Relaxed structures: P43212 SiO2(100) on P63mc CdSe(0001)A

2 cells of SiO2(100) on 8 of CdSe(0001)A, with [001] along [11-20]; the film is strained by +0.7% and −0.3% in the plane and −0.3% along its normal. The learned potential PET-MAD placed the film on the substrate, for up to three pairs of terminations. DFT then relaxed up to 6 Å on each side of the interface, with the rest of the substrate held and the rest of the film rigid, and the same atoms of each slab alone.

The interface (Cd56O120Se56Si60), relaxed in r2SCAN+rVV10:
292
Lattice="8.6569 0 0 0 14.9942 0 0 0 56" pbc="T T F"
Se 2.164 1.189 6.662
Se 4.388 5.036 6.667
Se 8.601 5.033 6.665
Se 6.493 8.686 6.662
Se 0.059 12.534 6.667
Se 4.272 12.53 6.665
Cd 0.44 2.755 7.747
Cd 3.894 2.754 7.741
Cd 2.164 5.75 7.74
Cd 4.768 10.252 7.747
Cd 8.222 10.251 7.741
Cd 6.492 13.248 7.74
Cd 6.496 6.254 7.751
Cd 2.168 13.751 7.751
Se 4.327 2.504 10.337
Se 8.655 2.505 10.339
Se 2.164 6.253 10.335
Se 4.326 10.002 10.339
Se 8.655 10.001 10.337
Se 6.492 13.75 10.335
Se 6.492 6.254 10.409
Se 2.164 13.751 10.409
Cd 2.163 1.253 11.229
Cd 6.491 1.254 11.223
Cd 4.331 5.004 11.229
Cd 8.655 5.006 11.229
Cd 2.162 8.752 11.223
Cd 6.492 8.751 11.229
Cd 0.002 12.501 11.229
Cd 4.327 12.503 11.229
Se 2.164 1.25 13.878
Se 6.493 1.25 13.878
Se 0 4.998 13.878
Se 4.329 4.998 13.878
Se 2.164 8.747 13.878
Se 6.493 8.747 13.878
Se 0 12.495 13.878
Se 4.329 12.495 13.878
Cd 0 2.499 14.75
Cd 4.329 2.499 14.75
Cd 2.164 6.248 14.75
Cd 6.493 6.248 14.75
Cd 0 9.996 14.75
Cd 4.329 9.996 14.75
Cd 2.164 13.745 14.75
Cd 6.493 13.745 14.75
Se 0 2.499 17.403
Se 4.329 2.499 17.403
Se 2.164 6.248 17.403
Se 6.493 6.248 17.403
Se 0 9.996 17.403
Se 4.329 9.996 17.403
Se 2.164 13.745 17.403
Se 6.493 13.745 17.403
Cd 2.164 1.25 18.274
Cd 6.493 1.25 18.274
Cd 0 4.998 18.274
Cd 4.329 4.998 18.274
Cd 2.164 8.747 18.274
Cd 6.493 8.747 18.274
Cd 0 12.495 18.274
Cd 4.329 12.495 18.274
Se 2.164 1.25 20.927
Se 6.493 1.25 20.927
Se 0 4.998 20.927
Se 4.329 4.998 20.927
Se 2.164 8.747 20.927
Se 6.493 8.747 20.927
Se 0 12.495 20.927
Se 4.329 12.495 20.927
Cd 0 2.499 21.799
Cd 4.329 2.499 21.799
Cd 2.164 6.248 21.799
Cd 6.493 6.248 21.799
Cd 0 9.996 21.799
Cd 4.329 9.996 21.799
Cd 2.164 13.745 21.799
Cd 6.493 13.745 21.799
Se 0 2.499 24.451
Se 4.329 2.499 24.451
Se 2.164 6.248 24.451
Se 6.493 6.248 24.451
Se 0 9.996 24.451
Se 4.329 9.996 24.451
Se 2.164 13.745 24.451
Se 6.493 13.745 24.451
Cd 6.467 1.219 25.287
Cd 2.186 1.251 25.343
Cd 0.001 5.02 25.29
Cd 2.175 8.739 25.333
Cd 6.478 8.712 25.312
Cd 8.635 12.524 25.341
Cd 4.349 12.501 25.355
Cd 4.375 4.976 25.544
Se 6.353 0.978 27.935
Se 8.354 5.308 27.856
Se 4.573 12.737 27.931
Se 8.364 12.674 27.939
Se 1.992 1.261 27.978
Se 2.18 8.673 28.004
Cd 8.397 2.68 28.071
Se 6.434 8.774 28.069
Cd 0.026 10.151 28.093
Cd 2.126 13.583 28.093
Cd 2.123 5.939 28.177
Se 4.476 4.949 28.319
Cd 4.283 10.219 28.608
Cd 4.259 2.292 28.848
Cd 6.283 7.464 30.302
Se 2.439 11.645 30.354
Se 7.69 3.039 30.595
Cd 6.588 0.538 30.656
O 4.42 1.102 30.994
O 4.491 8.517 31.062
O 1.934 1.693 31.578
O 1.865 4.288 31.574
Si 0.909 2.909 31.733
O 7.611 6.76 31.751
O 7.608 14.175 31.904
Si 3.243 0.818 32.043
O 2.795 6.73 32.005
O 2.019 9.158 32.123
Si 1.369 10.627 32.085
O 2.67 14.27 32.063
Si 3.403 8.296 32.178
Si 2.875 5.217 32.312
O 8.44 10.435 32.281
Si 2.968 12.727 32.331
O 4.391 12.575 33.031
O 1.908 11.767 33.143
O 0.348 3.021 33.237
O 4.008 4.624 33.203
Si 7.384 7.019 33.299
Si 7.571 14.508 33.45
O 3.61 1.137 33.605
O 7.161 1.093 33.645
O 6.332 3.571 33.602
O 7.083 8.579 33.634
Si 7.596 10.091 33.65
O 3.854 8.443 33.722
O 6.33 11.061 33.709
O 6.05 6.212 33.823
Si 7.583 2.6 33.929
Si 5.407 4.781 34.101
Si 5.524 12.372 34.167
O 8.635 6.556 34.257
O 6.431 13.684 34.273
O 0.291 14.21 34.277
O 8.538 10.328 34.935
Si 3.177 1.068 35.17
Si 3.227 8.477 35.212
O 2.126 2.279 35.418
O 8.041 2.849 35.439
O 2.287 7.163 35.397
O 1.327 4.739 35.53
O 2.374 9.812 35.528
O 4.943 4.675 35.628
Si 0.919 6.309 35.552
O 4.9 12.153 35.638
Si 1.081 13.838 35.638
O 2.469 14.666 35.579
O 1.48 12.283 35.754
Si 0.901 3.214 35.895
Si 1.098 10.734 35.911
O 4.502 1.185 36.092
O 4.51 8.453 36.173
O 0.23 6.683 36.971
O 0.23 14.18 36.971
Si 5.375 4.508 37.179
Si 5.375 12.005 37.179
Si 5.382 1.428 37.441
O 0.621 2.983 37.434
O 5.798 2.98 37.436
Si 5.382 8.925 37.441
O 0.621 10.48 37.434
O 5.798 10.477 37.436
O 6.735 0.566 37.467
O 6.735 8.063 37.467
O 6.65 5.415 37.553
O 6.65 12.913 37.553
Si 7.543 6.722 37.846
Si 7.543 14.219 37.846
O 4.098 4.901 38.074
O 4.098 12.398 38.074
O 4.503 1.109 38.751
O 4.503 8.607 38.751
Si 1.054 2.972 38.978
Si 1.054 10.469 38.978
O 1.96 1.672 39.264
O 1.866 4.309 39.346
O 1.96 9.169 39.264
O 1.866 11.806 39.346
Si 3.211 5.182 39.389
O 2.78 6.725 39.425
O 7.967 6.744 39.393
Si 3.211 12.679 39.389
O 2.78 14.222 39.425
O 7.967 14.241 39.393
Si 3.221 0.756 39.653
Si 3.221 8.254 39.653
O 8.371 2.915 39.858
O 8.371 10.413 39.858
O 4.031 4.786 40.716
O 4.031 12.283 40.716
Si 7.54 6.971 40.926
Si 7.54 14.469 40.926
O 3.649 0.996 41.182
O 7.12 1.004 41.178
Si 7.54 2.554 41.187
O 6.192 3.422 41.214
O 3.649 8.493 41.182
O 7.12 8.501 41.178
Si 7.54 10.051 41.187
O 6.192 10.919 41.214
O 6.261 6.07 41.299
O 6.261 13.567 41.299
Si 5.376 4.757 41.591
Si 5.376 12.255 41.591
O 0.158 6.578 41.824
O 0.158 14.075 41.824
O 8.419 2.863 42.5
O 8.419 10.36 42.5
Si 3.211 1.012 42.726
Si 3.211 8.509 42.726
O 2.308 2.314 43.007
O 2.308 9.811 43.007
O 4.951 4.729 43.139
Si 1.05 6.298 43.136
O 2.391 7.176 43.093
O 4.951 12.226 43.139
Si 1.05 13.795 43.136
O 2.391 14.674 43.093
O 1.484 4.754 43.164
O 1.484 12.251 43.164
Si 1.045 3.226 43.398
Si 1.045 10.723 43.398
O 4.551 1.065 43.607
O 4.551 8.563 43.607
O 0.201 6.62 44.463
O 0.201 14.117 44.463
Si 5.276 4.587 44.702
Si 5.276 12.084 44.702
O 6.812 0.684 44.822
O 6.812 8.181 44.822
Si 5.378 1.432 44.935
O 0.633 2.946 44.936
Si 5.378 8.929 44.935
O 0.633 10.444 44.936
O 5.637 3.043 45.072
O 6.533 5.514 45.148
O 5.637 10.54 45.072
O 6.533 13.011 45.148
Si 7.513 6.809 45.318
Si 7.513 14.306 45.318
O 3.97 5.055 45.534
O 3.97 12.552 45.534
O 4.643 0.871 46.226
O 4.643 8.368 46.226
Si 1.195 2.914 46.441
Si 1.195 10.412 46.441
O 2.195 1.718 46.705
O 2.195 9.215 46.705
O 1.748 4.387 46.804
O 1.748 11.884 46.804
Si 3.093 5.261 46.882
O 7.946 6.955 46.859
Si 3.093 12.758 46.882
O 7.946 14.452 46.859
O 2.882 6.778 47.268
O 2.882 14.275 47.268
Si 3.456 0.848 47.387
O 8.469 2.712 47.364
Si 3.456 8.345 47.387
O 8.469 10.209 47.364
O 3.999 4.447 48.055
O 3.999 11.945 48.055
Si 7.37 2.182 48.321
Si 7.37 9.679 48.321
Si 5.494 4.599 48.439
O 6.133 6.008 48.437
Si 7.723 6.671 48.448
Si 5.494 12.096 48.439
O 6.133 13.505 48.437
Si 7.723 14.168 48.448
O 3.989 1.364 48.74
O 3.989 8.861 48.74
O 6.325 3.288 48.798
O 6.325 10.785 48.798
O 7.331 0.774 48.968
O 7.331 8.271 48.968
O 0 5.834 49.303
O 0 13.331 49.303
